Relaxed structures: amorphous Si19Ge11Sb8Te62

A learned potential made each cell by melting and quenching, and DFT then relaxed it at 0 K.

A cell of the glass, with its volume free (11 Ge, 8 Sb, 19 Si and 62 Te atoms), relaxed in r2SCAN+rVV10:
100
Lattice="15.224 0 0 0 15.224 0 0 0 15.224" pbc="T T T"
Te 3.861 12.723 0.036
Te 1.025 0.16 0.247
Te 4.733 3.256 0.177
Te 8.886 6.78 0.53
Te 3.334 8.387 0.847
Ge 4.882 10.488 0.911
Te 13.383 2.713 1.026
Ge 1.452 12.943 1.025
Te 8.459 13.905 1.334
Sb 4.699 0.674 1.404
Si 13.011 11.569 1.368
Ge 10.035 4.644 1.504
Ge 10.084 0.776 1.759
Te 15.072 6.848 1.853
Te 8.16 2.868 1.995
Ge 5.224 6.769 2.044
Te 12.913 13.875 2.352
Te 2.174 1.304 2.476
Sb 0.931 9.408 2.492
Te 5.754 11.064 3.229
Te 13.214 10.004 3.331
Si 12.851 3.389 3.407
Te 3.426 5.383 3.524
Te 11.448 5.503 3.602
Te 1.636 12.616 3.608
Te 8.977 8.368 3.658
Ge 6.306 8.521 3.684
Te 6.202 0.418 3.838
Te 15.151 3.586 4.389
Ge 15.038 6.188 4.365
Te 9.936 0.612 4.462
Sb 14.14 12.634 4.536
Si 12.123 1.734 4.902
Te 6.849 4.629 5.009
Te 2.239 9.2 5.049
Si 2.015 6.738 5.096
Te 8.918 11.985 5.102
Si 5.772 2.345 5.41
Te 14.279 0.39 5.472
Te 3.282 2.586 5.727
Si 8.633 9.574 5.847
Te 13.076 6.669 5.942
Te 6.222 8.842 6.327
Te 5.021 13.373 6.709
Te 11.732 3.023 7.07
Te 2.126 5.721 7.414
Sb 7.91 13.266 7.353
Si 7.294 4.339 7.478
Sb 2.689 0.481 7.624
Te 7.024 1.778 7.551
Te 10.122 9.223 7.826
Te 12.513 12.363 7.787
Te 11.135 0.5 8
Te 9.45 5.544 7.96
Te 14.506 8.968 8.146
Ge 13.646 14.861 8.109
Te 1.325 12.405 8.182
Te 0.496 2.164 8.643
Ge 7.954 7.708 8.676
Si 1.347 7.675 8.796
Te 5.566 5.242 9.09
Te 3.545 8.926 9.119
Te 7.23 11.112 9.105
Si 5.135 12.554 9.095
Te 13.632 5.335 9.637
Si 3.144 11.397 9.623
Sb 4.451 1.482 9.737
Si 11.973 12.567 10.227
Si 14.23 9.81 10.535
Ge 0.193 11.942 10.517
Si 0.479 6.475 10.618
Te 9.854 13.894 10.639
Te 5.846 14.414 10.638
Te 6.883 3.601 10.91
Si 1.152 2.609 11.062
Te 10.813 2.619 11.201
Te 11.858 10.262 11.243
Te 13.904 13.917 11.222
Te 8.526 8.188 11.517
Te 2.204 4.882 11.55
Sb 9.118 5.308 11.689
Ge 12.929 4.076 11.798
Te 2.708 0.885 11.91
Te 2.347 11.872 11.965
Te 15.13 8.25 12.324
Sb 5.958 8.815 12.487
Te 8.596 12.329 12.585
Te 14.52 2.245 12.71
Te 7.959 1.362 13.441
Te 5.404 6.278 13.514
Si 10.475 1.849 13.61
Te 12.04 5.652 13.678
Si 7.751 5.404 13.973
Te 11.716 14.866 14.06
Si 9.895 13.156 14.647
Te 7.087 10.008 14.799
Si 7.192 3.285 14.907
Si 11.367 3.599 15.018
Te 15.012 11.349 14.986
Te 11.058 10.941 15.161

A cell of the glass, with its volume free (11 Ge, 8 Sb, 19 Si and 62 Te atoms), relaxed in r2SCAN+rVV10:
100
Lattice="15.1917 0 0 0 15.1917 0 0 0 15.1917" pbc="T T T"
Ge 5.555 0.653 0.068
Ge 6.999 13.759 0.051
Te 1.721 8.762 0.175
Te 13.003 1.185 0.314
Te 12.767 9.083 0.294
Si 2.718 3.186 0.379
Sb 14.557 5.825 0.959
Te 8.999 7.46 1.193
Ge 11.592 3.137 1.374
Si 3.167 7.037 1.378
Te 5.475 12.145 1.66
Te 14.028 12.678 1.722
Ge 10.145 11.773 1.78
Te 7.614 4.018 1.952
Te 1.431 15.018 1.985
Si 12.334 10.81 2.061
Si 10.483 14.126 2.086
Si 2.805 1.935 2.362
Te 5.172 1.196 2.646
Te 5.119 7.911 2.737
Ge 9.593 2.581 2.85
Te 12.853 4.791 2.931
Te 1.391 6.175 2.928
Si 12.528 14.003 3.25
Te 8.797 0.119 3.507
Te 8.472 10.699 3.464
Si 0.532 0.538 4.217
Si 12.289 10.241 4.334
Te 13.229 0.954 4.37
Te 1.658 2.782 4.463
Te 10.163 7.061 4.476
Sb 7.256 4.765 4.698
Te 2.356 10.839 4.717
Si 4.098 9.02 4.82
Te 14.135 8.629 4.895
Si 10.16 9.532 4.98
Sb 3.632 13.376 5.158
Te 9.668 3.387 5.377
Te 12.316 12.57 5.361
Te 5.591 2.584 5.546
Te 6.175 9.946 5.958
Te 1.013 14.046 6.046
Te 3.261 7.001 6.086
Te 13.35 4.17 6.497
Sb 11.099 5.96 6.926
Te 7.245 14.015 6.988
Ge 12.956 8.021 7.167
Te 9.67 10.024 7.449
Ge 9.955 12.776 7.62
Te 7.328 6.499 7.717
Te 4.619 13.476 7.819
Te 1.646 1.758 7.991
Te 6.586 3.057 8.099
Si 6.002 8.567 8.092
Sb 12.912 10.523 8.182
Te 10.227 1.129 8.435
Te 3.53 8.262 8.491
Te 0.598 10.735 8.47
Si 7.682 0.812 8.573
Te 15.033 7.168 8.587
Te 13.683 14.465 8.697
Ge 13.885 4.77 8.941
Te 2.683 3.851 9.529
Si 0.452 0.453 9.829
Te 6.873 9.909 10.099
Te 11.781 5.56 10.313
Ge 7.791 6.53 10.418
Te 10.378 12.503 10.371
Ge 0.36 4.093 10.651
Te 2.15 13.989 10.675
Si 12.18 14.269 10.73
Te 6.892 0.056 10.811
Ge 13.582 7.402 10.846
Te 8.493 3.951 10.929
Te 12.315 9.888 10.877
Te 10.92 1.245 11.101
Sb 0.319 10.144 11.17
Te 5.271 6.221 11.376
Te 3.354 10.277 11.512
Te 14.914 1.848 11.804
Sb 6.128 2.639 11.778
Si 5.409 8.67 11.81
Si 0.498 12.63 12.044
Te 0.257 6.14 12.314
Te 9.962 7.797 12.614
Te 13.462 13.598 12.835
Te 5.908 12.722 12.974
Te 3.337 1.334 13.947
Si 2.998 10.5 14.054
Te 7.438 2.188 14.205
Te 11.162 4.221 14.249
Sb 8.745 5.689 14.178
Te 6.192 8.744 14.194
Te 1.494 12.476 14.363
Te 9.419 11.311 14.542
Si 5.179 11.045 14.657
Si 10.288 8.953 14.822
Te 0.28 3.384 14.979
Te 10.542 15.159 14.988
Te 4.231 5.193 15.149

A cell of the glass, with its volume free (11 Ge, 8 Sb, 19 Si and 62 Te atoms), relaxed in r2SCAN+rVV10:
100
Lattice="15.1146 0 0 0 15.1146 0 0 0 15.1146" pbc="T T T"
Te 14.471 2.052 0.228
Si 3.069 5.894 0.182
Te 12.071 13.873 0.296
Te 8.921 11.645 0.743
Te 3.814 3.626 0.834
Te 12.621 9.739 0.823
Te 4.685 12.246 0.925
Si 14.489 13.415 0.982
Ge 5.891 14.703 1.041
Si 8.863 7.999 1.445
Ge 0.049 7.003 1.86
Sb 6.783 4.941 1.978
Si 15.011 0.316 2.072
Te 6.518 8.557 2.135
Ge 10.253 9.869 2.099
Si 13.982 11.428 2.197
Sb 11.421 1.761 2.322
Te 2.944 7.277 2.398
Te 2.333 0.677 2.599
Te 9.493 5.841 2.595
Sb 6.788 11.356 2.615
Te 9.345 14.971 2.706
Te 0.154 4.551 3.171
Te 0.878 10.376 3.177
Te 6.384 2.596 3.548
Te 12.809 7.786 3.547
Sb 2.759 13.17 3.679
Te 13.46 0.772 3.99
Te 12.602 12.271 4.165
Si 2.114 5.704 4.259
Si 8.503 1.522 4.419
Te 10.445 3.085 4.713
Sb 10.795 10.07 4.736
Te 4.133 9.93 4.858
Te 5.252 13.902 4.934
Te 5.795 5.748 5.072
Te 9.173 12.435 5.277
Te 12.712 5.686 5.483
Ge 14.951 11.318 5.575
Te 3.579 4.191 5.669
Te 1.321 7.396 6.012
Te 8.062 8.568 5.976
Te 1.094 13.62 5.973
Ge 5.505 8.083 6.199
Si 5.264 11.736 6.231
Te 0.442 3.077 6.28
Te 7.992 0.656 6.741
Ge 7.559 11.017 6.672
Si 14.969 5.523 6.846
Ge 9.06 3.041 7.456
Te 13.501 9.246 7.574
Te 10.937 6.101 7.654
Te 4.47 1.095 7.862
Te 11.985 13.023 8.289
Te 4.022 11.989 8.431
Te 6.963 4.377 8.585
Te 0.207 1.725 8.696
Te 4.973 7.875 8.765
Si 12.735 7.277 9.034
Si 7.679 10.931 9.053
Te 10.971 1.938 9.23
Te 14.596 5.589 9.311
Si 12.895 10.941 9.362
Si 2.584 1.475 9.491
Si 5.476 10.241 9.542
Si 5.531 2.617 9.601
Te 9.074 8.976 9.806
Te 7.864 13.321 9.826
Si 11.214 9.953 10.646
Sb 10.616 13.994 10.584
Te 3.411 3.512 10.772
Te 14.912 11.184 10.791
Te 2.446 14.4 10.754
Te 2.002 7.941 11.075
Te 7.012 1.51 11.334
Te 9.096 4.827 11.359
Si 10.896 3.076 11.474
Te 12.199 7.767 11.457
Te 13.728 14.902 11.806
Te 5.416 10.353 12.077
Sb 5.698 14.227 12.103
Te 13.027 4.19 12.348
Te 10.821 11.688 12.417
Si 3.574 8.727 12.803
Ge 13.647 12.29 12.888
Sb 1.34 0.524 13.054
Ge 0.257 8.343 13.154
Te 10.397 1.417 13.37
Ge 5.277 3.234 13.538
Te 4.906 6.78 13.839
Ge 9.428 5.349 13.88
Si 12.741 0.707 13.953
Te 8.88 7.89 14.021
Te 4.26 0.668 14.11
Te 7.675 14.209 14.143
Te 1.22 13.056 14.338
Te 0.726 5.807 14.363
Te 2.194 9.627 14.695
Te 11.849 4.885 14.816
Te 7.871 3.422 14.96

A cell of the glass, with its volume free (11 Ge, 8 Sb, 19 Si and 62 Te atoms), relaxed in r2SCAN+rVV10:
100
Lattice="15.1209 0 0 0 15.1209 0 0 0 15.1209" pbc="T T T"
Ge 14.818 9.553 0.033
Te 3.668 0.359 0.103
Te 1.212 7.168 0.33
Te 7.669 12.044 0.314
Si 9.314 0.548 0.531
Ge 11.75 11.382 0.725
Te 12.481 8.528 0.771
Te 4.106 4.344 0.932
Si 0.744 12.607 0.957
Te 14.38 1.347 1.146
Te 6.473 7.33 1.155
Si 2.424 10.909 1.302
Te 10.725 2.449 1.359
Ge 2.184 14.318 1.88
Te 12.511 5.622 2.208
Sb 12.186 0.001 2.325
Te 13.822 12.265 2.388
Sb 2.66 8.501 2.464
Te 8.025 14.758 2.508
Te 8.063 4.097 2.588
Si 5.796 5.296 2.565
Te 3.955 12.502 2.624
Te 10.351 11.539 3.033
Si 15.007 2.025 3.463
Si 7.601 1.863 3.693
Te 9.786 7.398 3.653
Te 1.035 4.342 3.824
Sb 11.87 9.331 3.799
Si 14.298 6.157 3.894
Te 5.108 1.77 4.006
Te 0.235 8.467 3.965
Te 7.545 8.967 3.986
Te 1.693 0.414 4.155
Sb 11.523 3.975 4.467
Te 4.73 5.913 4.788
Te 13.17 1.752 5.178
Te 3.953 9.57 5.445
Te 6.749 12.839 5.523
Sb 1.676 11.308 5.719
Si 4.979 3.602 5.774
Te 8.646 1.484 5.998
Te 13.048 5.898 6.081
Te 13.889 13.4 6.059
Si 7.797 9.551 6.413
Ge 0.24 4.196 6.552
Si 5.81 10.76 6.674
Te 2.928 2.645 6.944
Te 11.709 9.832 6.904
Te 9.435 11.481 6.855
Sb 6.277 0.147 6.99
Te 3.066 13.549 6.96
Te 1.627 6.436 7.225
Ge 11.724 13.578 7.644
Te 6.694 3.577 7.672
Te 8.145 7.526 7.838
Te 0.623 10.126 7.975
Ge 10.814 7.621 8.241
Ge 0.138 12.796 8.395
Te 11.493 1.136 8.541
Si 2.739 4.618 8.536
Te 0.423 0.659 8.745
Te 5.057 5.485 8.98
Te 5.425 10.653 9.145
Si 3.968 12.7 9.152
Te 7.646 14.575 9.37
Te 14.042 7.262 9.592
Si 13.322 0.29 9.969
Te 12.981 12.879 10.063
Te 1.045 3.701 10.239
Si 5.348 14.219 10.3
Te 11.194 4.816 10.405
Te 10.559 9.142 10.591
Te 4.165 1.284 10.694
Ge 1.914 15.089 10.809
Te 2.123 12.462 10.871
Ge 0.489 6.024 11.31
Sb 8.466 7.039 11.483
Te 2.611 7.615 11.514
Si 12.698 8.166 11.543
Te 9.617 2.916 11.736
Te 9.552 12.69 11.981
Te 13.408 1.495 12.18
Si 12.053 6.097 12.41
Te 5.362 12.885 12.451
Te 6.263 5.092 12.633
Te 14.146 9.927 12.577
Te 7.002 9.114 12.655
Ge 0.605 0.5 12.838
Te 14.194 5.232 13.444
Si 7.597 13.497 13.365
Sb 9.306 10.463 13.706
Te 7.591 0.895 13.811
Te 14.968 13.26 13.801
Ge 8.53 4.035 13.94
Te 10.013 6.412 13.942
Si 3.218 7.721 13.951
Te 1.974 2.263 14.198
Te 3.761 10.191 14.369
Si 5.003 6.203 14.561
Te 11.26 14.221 14.887

A cell of the glass, with its volume free (11 Ge, 8 Sb, 19 Si and 62 Te atoms), relaxed in r2SCAN+rVV10:
100
Lattice="15.1907 0 0 0 15.1907 0 0 0 15.1907" pbc="T T T"
Te 1.259 3.76 0.073
Si 8.365 4.294 0.072
Si 1.579 8.875 0.28
Te 2.951 11.046 0.316
Te 9.501 2.526 1.48
Te 6.957 5.861 1.475
Te 3.385 7.44 1.471
Te 14.742 8.647 1.742
Te 5.444 2.459 2.224
Si 4.132 9.789 2.179
Si 11.847 13.322 2.15
Te 13.327 4.097 2.273
Te 14.384 13.1 2.327
Ge 13.925 0.8 2.422
Te 6.535 10.124 2.71
Ge 10.815 4.282 2.922
Sb 9.939 6.866 2.874
Sb 2.643 1.872 3.045
Te 10.629 11.301 3.104
Te 2.779 14.218 3.284
Te 11.46 0.258 3.43
Ge 1.423 7.853 3.607
Te 1.318 5.058 3.816
Te 6.997 13.818 3.785
Te 2.611 10.793 3.958
Te 12.369 7.497 4.487
Sb 14.221 11.198 4.546
Te 15.115 1.414 4.843
Ge 13.884 4.973 4.77
Ge 5.799 11.642 4.883
Te 8.171 6.553 5.009
Ge 4.135 1.701 5.267
Te 8.06 2.031 5.33
Si 6.173 0.344 5.392
Te 4.213 7.526 5.4
Si 1.41 14.631 5.352
Te 11.099 3.592 5.465
Te 11.684 11.936 5.569
Te 5.028 4.077 5.856
Si 2.712 9.436 6.104
Te 0.405 8.495 6.347
Sb 2.562 5.406 6.363
Si 9.869 5.547 6.53
Te 0.44 12.639 6.538
Te 7.777 10.624 6.558
Si 11.586 7.093 6.901
Te 2.763 0.56 7.252
Te 11.99 0.181 7.528
Si 8.29 2.308 7.823
Sb 5.763 14.491 7.777
Te 3.622 10.907 7.953
Te 13.39 5.964 8.249
Te 13.493 2.342 8.34
Te 11.208 9.137 8.317
Te 8.727 13.708 8.281
Ge 6.088 10.036 8.392
Te 5.976 7.343 8.459
Te 8.815 4.684 8.647
Si 9.878 0.819 8.76
Te 6.174 1.748 9.085
Ge 3.299 7.632 9.202
Si 13.146 8.092 9.599
Te 0.088 9.468 9.822
Te 3.527 4.942 9.877
Te 14.746 13.936 9.968
Si 14.162 1.156 10.429
Te 0.864 4.687 10.599
Si 8.276 12.711 10.654
Te 4.46 12.932 10.697
Ge 6.393 10.94 10.826
Te 10.209 1.988 10.945
Te 2.834 0.84 11.208
Sb 6.282 6.875 11.317
Te 8.584 8.539 11.301
Si 0.783 2.305 11.438
Te 10.528 11.881 11.43
Te 4.289 8.854 11.507
Si 1.15 14.223 11.875
Te 12.644 7.69 12.028
Sb 12.331 0.603 12.205
Te 2 11.86 12.216
Te 7.888 14.683 12.232
Si 14.746 9.077 12.29
Ge 5.683 13.532 12.97
Te 1.314 7.568 13.34
Te 7.107 2.921 13.528
Te 6.338 11.071 13.631
Te 14.621 11.182 13.61
Si 0.074 2.243 13.657
Te 12.853 2.944 13.722
Te 3.663 3.863 13.89
Ge 8.939 8.017 13.857
Te 10.125 5.666 14.09
Sb 9.438 12.139 14.07
Te 0.146 14.929 14.119
Te 6.463 7.752 14.707
Te 11.68 13.706 14.889
Si 5.144 2.13 14.969
Te 10.555 9.661 15.039
Te 4.645 14.815 14.979

A cell of the glass, with its volume free (11 Ge, 8 Sb, 19 Si and 62 Te atoms), relaxed in r2SCAN+rVV10:
100
Lattice="15.1243 0 0 0 15.1243 0 0 0 15.1243" pbc="T T T"
Te 11.284 12.521 0.071
Te 1.581 2.382 0.498
Ge 13.884 9.538 0.456
Te 5.139 14.886 0.55
Te 6.907 2.597 0.629
Ge 15.044 7.27 0.592
Te 0.813 11.174 0.65
Te 6.113 6.507 1.098
Te 12.939 1.667 1.432
Te 2.337 7.593 1.577
Te 8.779 9.251 1.585
Te 9.35 4.806 1.77
Te 10.299 1.033 1.908
Si 10.599 10.967 1.983
Te 14.102 6.031 2.745
Te 12.55 9.509 2.678
Sb 6.822 4.481 2.998
Te 4.734 9.358 3.132
Ge 1.042 11.779 3.167
Ge 9.679 7.078 3.301
Te 3.537 12.658 3.272
Te 7.371 13 3.347
Te 14.065 13.385 3.312
Ge 10.784 3.182 3.577
Si 0.944 7.366 3.618
Te 3.464 4.369 3.741
Sb 10.151 12.846 3.786
Sb 2.838 0.228 4.027
Sb 7.171 10.263 4.261
Te 15.099 2.477 4.804
Te 0.662 9.659 4.829
Te 5.461 0.889 4.855
Te 7.462 6.849 4.898
Ge 1.963 5.901 5.211
Te 8.679 2.944 5.411
Te 11.269 6.279 5.438
Ge 3.523 10.007 5.423
Te 11.494 0.437 5.53
Si 13.57 14.131 5.684
Te 10.135 10.771 5.784
Sb 4.869 3.396 5.989
Si 9.07 5.311 6.214
Si 15.108 0.541 6.441
Si 0.933 4.105 6.488
Te 2.163 14.442 6.602
Te 3.592 7.356 6.7
Te 6.104 11.146 6.83
Te 14.491 7.575 7.246
Si 8.502 11.828 7.428
Te 13.452 12.359 7.499
Te 8.307 14.346 7.601
Si 10.696 0.058 7.913
Te 2.75 3.19 7.927
Te 14.202 4.904 8.006
Si 1.672 8.109 8.239
Te 1.851 10.641 8.384
Te 8.418 5.539 8.643
Te 14.078 1.225 8.653
Sb 7.853 2.777 8.956
Te 10 8.702 9.026
Si 12.587 14.221 8.954
Te 10.625 2.29 9.053
Te 4.914 12.842 9.679
Te 9.146 11.24 9.773
Te 5.326 8.845 9.879
Si 3.665 10.731 10.166
Te 1.154 13.936 10.27
Te 1.594 6.873 10.392
Te 5.03 4.849 10.491
Te 13.82 9.781 10.457
Te 12.134 6.03 10.903
Si 11.654 8.518 10.904
Si 4.016 7.053 11.068
Te 12.206 13.742 11.423
Te 0.159 2.596 11.631
Te 7.732 2.514 11.794
Te 4.114 1.263 11.923
Si 1.696 0.594 12.024
Si 13.658 11.716 12.058
Ge 5.025 13.895 12.109
Si 0.77 12.508 12.284
Te 7.626 14.004 12.274
Te 2.449 10.498 12.416
Ge 6.688 4.78 12.495
Te 8.46 6.693 12.704
Si 10.655 5.452 12.894
Te 10.59 9.381 13.032
Te 10.73 2.926 13.162
Te 0.257 6.061 13.461
Te 4.207 7.386 13.522
Si 12.528 10.738 13.907
Ge 15.035 3.515 14.05
Te 1.082 14.338 14.097
Te 3.214 4.665 14.266
Sb 4.043 12.57 14.323
Te 6.349 10.954 14.647
Si 5.704 4.545 14.697
Ge 12.67 3.569 14.777
Te 11.88 6.15 15.039
Sb 7.574 13.48 15.1
